Relaxed surfaces of Ti2N (P42/mnm)

Miller indices refer to the conventional cell with roughly a = 4.9 Å, c = 3.0 Å. A slab's termination, or an adsorbate's site, needn't be the most stable one. Unless it was free, the lattice is the bulk crystal's, which may come from another functional.

A (111) slab (16 N and 32 Ti atoms), relaxed in r2SCAN:
48
Lattice="5.7871 0 0 2.6312 11.1357 0 0 0 23.8379" pbc="T T F"
N 5.777 0.017 7.679
N 1.314 3.344 8.348
N 5.579 8.916 8.331
Ti 2.914 2.137 8.399
Ti 7.153 7.661 8.394
Ti 5.846 1.729 8.548
Ti 2.554 4.96 8.635
Ti 4.319 7.305 8.604
Ti 6.818 10.558 8.582
Ti 5.501 4.624 8.739
Ti 3.95 10.162 8.66
N 4.224 1.172 9.643
N 2.648 6.737 9.625
Ti 1.385 3.318 10.581
Ti 5.598 8.856 10.552
Ti 2.689 8.501 10.72
N 3.943 10.15 10.729
Ti 2.556 0.655 10.752
Ti 4.269 2.924 10.753
N 5.512 4.571 10.772
Ti 6.793 6.202 10.774
Ti 3.89 5.833 10.992
Ti 5.445 0.269 11.061
N 2.627 2.386 11.918
N 6.845 7.954 11.92
Ti 5.581 4.507 12.846
Ti 4.026 10.07 12.777
N 5.529 0.189 13.109
Ti 0.995 1.838 13.118
Ti 2.678 4.137 13.064
N 3.96 5.768 13.066
Ti 5.202 7.415 13.085
Ti 6.915 9.684 13.086
Ti 3.873 1.483 13.286
Ti 2.299 7.022 13.257
N 1.037 3.602 14.213
N 5.247 9.168 14.195
Ti 3.971 5.716 15.099
Ti 5.522 0.177 15.178
Ti 5.153 3.034 15.234
Ti 6.918 5.38 15.203
Ti 3.625 8.611 15.29
Ti 5.285 10.917 15.256
Ti 2.319 2.678 15.444
Ti 6.557 8.202 15.439
N 3.892 1.423 15.507
N 2.37 6.995 15.49
N 3.694 10.322 16.159

A (111) slab with OH added as an adsorbate (1 H, 32 N, 1 O and 64 Ti atoms), relaxed in r2SCAN with the first 50 atoms held:
98
Lattice="-3.1559 11.1357 0 -11.5742 0 0 0 0 23.8379" pbc="T T F"
N -5.797 0.017 6.429
N -0.01 0.017 6.429
Ti -8.66 2.137 7.149
Ti -2.873 2.137 7.149
N -10.26 3.344 7.098
N -4.473 3.344 7.098
Ti -10.208 7.661 7.144
Ti -4.421 7.661 7.144
N -11.782 8.916 7.081
N -5.995 8.916 7.081
Ti -11.515 1.729 7.298
Ti -5.728 1.729 7.298
Ti -10.543 10.558 7.332
Ti -4.756 10.558 7.332
Ti -9.021 4.96 7.385
Ti -3.234 4.96 7.385
Ti -13.043 7.305 7.354
Ti -7.255 7.305 7.354
Ti -13.412 10.162 7.41
Ti -7.625 10.162 7.41
Ti -11.861 4.624 7.489
Ti -6.073 4.624 7.489
N -7.35 1.172 8.393
N -1.563 1.172 8.393
N -8.926 6.737 8.375
N -3.139 6.737 8.375
Ti -10.189 3.318 9.331
Ti -4.402 3.318 9.331
Ti -11.763 8.856 9.302
Ti -5.976 8.856 9.302
Ti -9.018 0.655 9.502
Ti -3.231 0.655 9.502
Ti -7.305 2.924 9.503
Ti -1.518 2.924 9.503
N -11.849 4.571 9.522
N -6.062 4.571 9.522
Ti -10.568 6.202 9.524
Ti -4.781 6.202 9.524
Ti -8.885 8.501 9.47
Ti -3.098 8.501 9.47
N -13.419 10.15 9.479
N -7.632 10.15 9.479
Ti -7.684 5.833 9.742
Ti -1.897 5.833 9.742
Ti -6.129 0.269 9.811
Ti -0.342 0.269 9.811
N -8.948 2.386 10.668
N -3.161 2.386 10.668
N -10.516 7.954 10.67
N -4.729 7.954 10.67
Ti -13.339 10.07 11.527
Ti -7.551 10.065 11.526
Ti -11.778 4.505 11.591
Ti -5.997 4.505 11.613
Ti -8.903 4.149 11.798
Ti -3.099 4.136 11.824
N -7.617 5.772 11.815
N -1.824 5.769 11.814
Ti -12.16 7.417 11.832
Ti -6.377 7.419 11.826
Ti -10.455 9.687 11.826
Ti -4.659 9.678 11.843
N -6.049 0.188 11.852
N -0.254 0.189 11.857
Ti -10.567 1.841 11.875
Ti -4.78 1.826 11.895
Ti -7.693 1.488 12.03
Ti -1.897 1.481 12.027
Ti -9.277 7.034 12.006
Ti -3.489 7.019 12.007
N -4.734 3.591 12.92
N -12.121 9.172 12.944
N -6.33 9.17 12.947
N -10.53 3.61 12.956
Ti -7.627 5.721 13.835
Ti -1.81 5.705 13.839
Ti -6.061 0.163 13.91
Ti -0.255 0.176 13.922
Ti -10.445 5.39 13.947
Ti -12.18 3.039 13.99
Ti -4.623 5.335 14.02
Ti -13.747 8.615 14.04
Ti -12.083 10.93 14.001
Ti -6.295 10.926 13.992
Ti -6.37 3.019 14.069
Ti -7.951 8.62 14.051
N -7.663 1.442 14.242
N -1.889 1.435 14.235
Ti -9.225 2.714 14.188
Ti -3.42 2.695 14.25
N -9.206 7.002 14.245
N -3.422 6.97 14.235
Ti -10.808 8.213 14.18
Ti -5.033 8.172 14.176
N -13.665 10.326 14.915
N -7.878 10.346 14.912
O -4.872 3.66 15.406
H -4.965 3.77 16.357

A (111) slab with OH added as an adsorbate (1 H, 32 N, 1 O and 64 Ti atoms), relaxed in r2SCAN with the first 50 atoms held:
98
Lattice="-3.1559 11.1357 0 -11.5742 0 0 0 0 23.8379" pbc="T T F"
N -5.797 0.017 6.429
N -0.01 0.017 6.429
Ti -8.66 2.137 7.149
Ti -2.873 2.137 7.149
N -10.26 3.344 7.098
N -4.473 3.344 7.098
Ti -10.208 7.661 7.144
Ti -4.421 7.661 7.144
N -11.782 8.916 7.081
N -5.995 8.916 7.081
Ti -11.515 1.729 7.298
Ti -5.728 1.729 7.298
Ti -10.543 10.558 7.332
Ti -4.756 10.558 7.332
Ti -9.021 4.96 7.385
Ti -3.234 4.96 7.385
Ti -13.043 7.305 7.354
Ti -7.255 7.305 7.354
Ti -13.412 10.162 7.41
Ti -7.625 10.162 7.41
Ti -11.861 4.624 7.489
Ti -6.073 4.624 7.489
N -7.35 1.172 8.393
N -1.563 1.172 8.393
N -8.926 6.737 8.375
N -3.139 6.737 8.375
Ti -10.189 3.318 9.331
Ti -4.402 3.318 9.331
Ti -11.763 8.856 9.302
Ti -5.976 8.856 9.302
Ti -9.018 0.655 9.502
Ti -3.231 0.655 9.502
Ti -7.305 2.924 9.503
Ti -1.518 2.924 9.503
N -11.849 4.571 9.522
N -6.062 4.571 9.522
Ti -10.568 6.202 9.524
Ti -4.781 6.202 9.524
Ti -8.885 8.501 9.47
Ti -3.098 8.501 9.47
N -13.419 10.15 9.479
N -7.632 10.15 9.479
Ti -7.684 5.833 9.742
Ti -1.897 5.833 9.742
Ti -6.129 0.269 9.811
Ti -0.342 0.269 9.811
N -8.948 2.386 10.668
N -3.161 2.386 10.668
N -10.516 7.954 10.67
N -4.729 7.954 10.67
Ti -13.337 10.071 11.525
Ti -7.548 10.067 11.529
Ti -11.789 4.495 11.594
Ti -6 4.504 11.601
Ti -8.905 4.148 11.804
Ti -3.108 4.136 11.812
N -7.613 5.775 11.828
N -1.828 5.767 11.808
Ti -12.153 7.413 11.839
Ti -6.365 7.418 11.833
Ti -10.45 9.689 11.822
Ti -4.658 9.689 11.837
N -6.046 0.191 11.86
N -0.253 0.193 11.863
Ti -10.575 1.846 11.873
Ti -4.791 1.839 11.869
Ti -7.686 1.498 12.028
Ti -1.911 1.481 12.038
Ti -9.268 7.034 12.002
Ti -3.486 7.021 12.005
N -12.112 9.175 12.942
N -6.321 9.167 12.946
N -10.543 3.6 12.983
N -4.751 3.596 12.963
Ti -1.811 5.711 13.842
Ti -6.043 0.176 13.922
Ti -0.26 0.183 13.936
Ti -10.488 5.43 13.896
Ti -4.632 5.381 13.934
Ti -7.628 5.66 13.861
Ti -12.21 3.026 13.993
Ti -6.41 3.044 14.018
Ti -13.726 8.606 14.043
Ti -12.084 10.921 14.012
Ti -6.286 10.91 14.013
Ti -7.936 8.602 14.051
N -7.692 1.396 14.201
Ti -9.206 2.734 14.226
Ti -3.48 2.679 14.205
N -9.202 7.002 14.236
N -3.405 6.996 14.246
Ti -10.796 8.216 14.181
Ti -5.014 8.198 14.179
N -1.9 1.425 14.261
N -13.675 10.314 14.91
N -7.884 10.312 14.914
O -7.992 4.09 15.219
H -7.79 4.176 16.159
